Computed properties of MgIrSb (F-43m)

MgIrSb was built from MgRhSb (F-43m; itself a constructed crystal) by replacing Rh by Ir.

Structure relaxed by r2SCAN in our DFT code. Relaxed separately: the hybrid HSE06 (our DFT code).

Computing times, on virtual CPUs of a shared AMD EPYC server
Method | k-points | One run
r2SCAN (our DFT code) | 10×10×10 | 15 s on 1 CPU
mBEEF (VASP) | 10×10×10 | not given
SCAN (VASP) | 10×10×10 | not given
HSE06 (our DFT code) | 8×8×8 | 42 s on 2 CPUs
One run is the wall time to compute the 3-atom cell from scratch, at fixed geometry with those k-points, plus any analysis of its bands, orbitals and charges, which differs between methods.

The plasma energy is the unscreened one, from the bands' slopes on the Fermi surface, which was sampled on a fine grid of its own, and not on the k-mesh. It is not the plasmon's energy, which is shifted by transitions between bands. Among metals that have been measured, Drude fits to optical data mostly come within 10% of such values for simple and noble metals. They are up to about 40% lower for transition metals and their compounds, and lower still for strongly correlated ones. Spin-orbit coupling can matter with Ir: in tests on metals with 5d elements, it lowered the plasma energy by 5% typically and 17% at most. The resistivity is only the part that phonons cause in a perfect, ordered crystal, by the Boltzmann equation with harmonic phonons and no thermal expansion. In tests, half of 74 compounds measured 1.1 to 2 times r2SCAN's value, or 1.2 to 2.1 times PBEsol's, in part from their defects. A quarter measured more, carbides often several times as much, and a few about a third less than was computed. Spin-orbit coupling is left out, and can matter with Ir: in tests with Ta, W, Re, Ir and Pt, leaving it out put the resistivity 4 to 36% low. HSE06 tends to make a metal's bands too wide and its moments too large, so a GGA is often nearer to measurement.

Property | r2SCAN | HSE06
Formation energy (eV/atom) | −0.448 | −0.468
Volume per atom (Å³) | 20.03 | 19.88
Resistivity from phonons at 300 K (mean over directions), in μΩ cm | 15.5 | n/a
Drude plasma energy (mean over directions), in eV | 6.51 | n/a

It has no band gap in r2SCAN, and the states at the Fermi level are mainly Ir d and Sb p. It has none in HSE06 either. Local-orbital rev-vdW-DF2 in the program CP2K has no result, as it failed a test of convergence.

At 0 K, r2SCAN finds no imaginary vibration in a supercell of 192 atoms.

Cubic, F-43m (No. 216), with a = 6.217 Å
Mg 4a (0, 0, 0)
Ir 4c (1/4, 1/4, 1/4)
Sb 4b (0, 0, 1/2)